Relaxed structures: Mg2Pt6B

One point defect at a time was put into Mg2Pt6B: Pt-on-Mg antisite; Pt interstitial; Ar interstitial. The perfect cell has 36 atoms. Its lattice was held, and the atoms relaxed.

Mg2Pt6B (P4/mmm), relaxed in r2SCAN+SOC:
{"group": "P4/mmm", "cell": {"a": 4.145, "c": 7.739}, "sites": [["B", "1c", 0.5, 0.5, 0], ["Mg", "2g", 0, 0, 0.2602], ["Pt", "2e", 0, 0.5, 0.5], ["Pt", "2f", 0, 0.5, 0], ["Pt", "2h", 0.5, 0.5, 0.2659]]}

A neutral Pt-on-Mg antisite in Mg2Pt6B (P4/mmm), 36-atom cell, relaxed in r2SCAN:
{"group": "I4mm", "cell": {"a": 8.297, "c": 15.486}, "sites": [["B", "8c", 0.2492, 0.2492, 0.9974], ["Mg", "2a", 0, 0, 0.1285], ["Mg", "2a", 0, 0, 0.3704], ["Mg", "2a", 0, 0, 0.629], ["Mg", "4b", 0, 0.5, 0.1322], ["Mg", "4b", 0, 0.5, 0.369], ["Pt", "2a", 0, 0, 0.8741], ["Pt", "8c", 0.2497, 0.2497, 0.3657], ["Pt", "8c", 0.25, 0.25, 0.1319], ["Pt", "8d", 0, 0.2453, 0.751], ["Pt", "8d", 0, 0.2469, 0.5014], ["Pt", "8d", 0, 0.2482, 0.2496], ["Pt", "8d", 0, 0.2568, 0.002]]}

A neutral Pt-on-Mg antisite in Mg2Pt6B (P4/mmm), 36-atom cell, relaxed in PBEsol:
{"group": "I4mm", "cell": {"a": 8.258, "c": 15.434}, "sites": [["B", "8c", 0.2499, 0.2499, 0.4992], ["Mg", "2a", 0, 0, 0.1291], ["Mg", "2a", 0, 0, 0.371], ["Mg", "2a", 0, 0, 0.6284], ["Mg", "4b", 0, 0.5, 0.1307], ["Mg", "4b", 0, 0.5, 0.3698], ["Pt", "2a", 0, 0, 0.8714], ["Pt", "8c", 0.2496, 0.2496, 0.3662], ["Pt", "8c", 0.25, 0.25, 0.1328], ["Pt", "8d", 0, 0.2458, 0.7513], ["Pt", "8d", 0, 0.2487, 0.2498], ["Pt", "8d", 0, 0.25, 0.501], ["Pt", "8d", 0, 0.2502, 0.9995]]}

A neutral Pt-on-Mg antisite in Mg2Pt6B (P4/mmm), 36-atom cell, relaxed in r2SCAN+SOC:
{"group": "I4mm", "cell": {"a": 8.289, "c": 15.478}, "sites": [["B", "8c", 0.2494, 0.2494, 0.9981], ["Mg", "2a", 0, 0, 0.1284], ["Mg", "2a", 0, 0, 0.3704], ["Mg", "2a", 0, 0, 0.6287], ["Mg", "4b", 0, 0.5, 0.1319], ["Mg", "4b", 0, 0.5, 0.369], ["Pt", "2a", 0, 0, 0.8738], ["Pt", "8c", 0.2497, 0.2497, 0.3659], ["Pt", "8c", 0.2499, 0.2499, 0.1323], ["Pt", "8d", 0, 0.2453, 0.751], ["Pt", "8d", 0, 0.2474, 0.5011], ["Pt", "8d", 0, 0.2482, 0.2495], ["Pt", "8d", 0, 0.2561, 0.0014]]}

A neutral Pt interstitial in Mg2Pt6B (P4/mmm), 36-atom cell, relaxed in r2SCAN:
{"group": "I4/mmm", "cell": {"a": 8.297, "c": 15.486}, "sites": [["B", "8h", 0.2378, 0.2378, 0], ["Mg", "4e", 0, 0, 0.1555], ["Mg", "4e", 0, 0, 0.3671], ["Mg", "8g", 0, 0.5, 0.1382], ["Pt", "2a", 0, 0, 0], ["Pt", "8i", 0, 0.314, 0], ["Pt", "8j", 0, 0.2291, 0.5], ["Pt", "16m", 0.2496, 0.2496, 0.1324], ["Pt", "16n", 0, 0.2538, 0.2519]]}

A neutral Pt interstitial in Mg2Pt6B (P4/mmm), 36-atom cell, relaxed in PBEsol:
{"group": "I4/mmm", "cell": {"a": 8.258, "c": 15.434}, "sites": [["B", "8h", 0.2378, 0.2378, 0.5], ["Mg", "4e", 0, 0, 0.1326], ["Mg", "4e", 0, 0, 0.3451], ["Mg", "8g", 0, 0.5, 0.1378], ["Pt", "2b", 0, 0, 0.5], ["Pt", "8i", 0, 0.2295, 0], ["Pt", "8j", 0, 0.3135, 0.5], ["Pt", "16m", 0.2492, 0.2492, 0.3673], ["Pt", "16n", 0, 0.2537, 0.2479]]}

A neutral Pt interstitial in Mg2Pt6B (P4/mmm), 36-atom cell, relaxed in r2SCAN+SOC:
{"group": "I4/mmm", "cell": {"a": 8.289, "c": 15.478}, "sites": [["B", "8h", 0.2378, 0.2378, 0.5], ["Mg", "4e", 0, 0, 0.133], ["Mg", "4e", 0, 0, 0.3446], ["Mg", "8g", 0, 0.5, 0.138], ["Pt", "2b", 0, 0, 0.5], ["Pt", "8i", 0, 0.2293, 0], ["Pt", "8j", 0, 0.3136, 0.5], ["Pt", "16m", 0.2497, 0.2497, 0.3674], ["Pt", "16n", 0, 0.2539, 0.2481]]}

A neutral Ar interstitial in Mg2Pt6B (P4/mmm), 36-atom cell, relaxed in r2SCAN:
{"group": "I4/mmm", "cell": {"a": 8.297, "c": 15.486}, "sites": [["Ar", "2a", 0, 0, 0], ["B", "8h", 0.2405, 0.2405, 0], ["Mg", "4e", 0, 0, 0.1531], ["Mg", "4e", 0, 0, 0.367], ["Mg", "8g", 0, 0.5, 0.1396], ["Pt", "8i", 0, 0.3205, 0], ["Pt", "8j", 0, 0.2276, 0.5], ["Pt", "16m", 0.2495, 0.2495, 0.1319], ["Pt", "16n", 0, 0.252, 0.2509]]}

A neutral Ar interstitial in Mg2Pt6B (P4/mmm), 36-atom cell, relaxed in PBEsol:
{"group": "I4/mmm", "cell": {"a": 8.258, "c": 15.434}, "sites": [["Ar", "2b", 0, 0, 0.5], ["B", "8h", 0.2406, 0.2406, 0.5], ["Mg", "4e", 0, 0, 0.1326], ["Mg", "4e", 0, 0, 0.3481], ["Mg", "8g", 0, 0.5, 0.1389], ["Pt", "8i", 0, 0.2284, 0], ["Pt", "8j", 0, 0.3182, 0.5], ["Pt", "16m", 0.2493, 0.2493, 0.3677], ["Pt", "16n", 0, 0.2519, 0.2489]]}

A neutral Ar interstitial in Mg2Pt6B (P4/mmm), 36-atom cell, relaxed in r2SCAN+SOC:
{"group": "I4/mmm", "cell": {"a": 8.289, "c": 15.478}, "sites": [["Ar", "2b", 0, 0, 0.5], ["B", "8h", 0.2402, 0.2402, 0.5], ["Mg", "4e", 0, 0, 0.133], ["Mg", "4e", 0, 0, 0.3475], ["Mg", "8g", 0, 0.5, 0.1397], ["Pt", "8i", 0, 0.2275, 0], ["Pt", "8j", 0, 0.3212, 0.5], ["Pt", "16m", 0.2496, 0.2496, 0.368], ["Pt", "16n", 0, 0.2518, 0.2491]]}
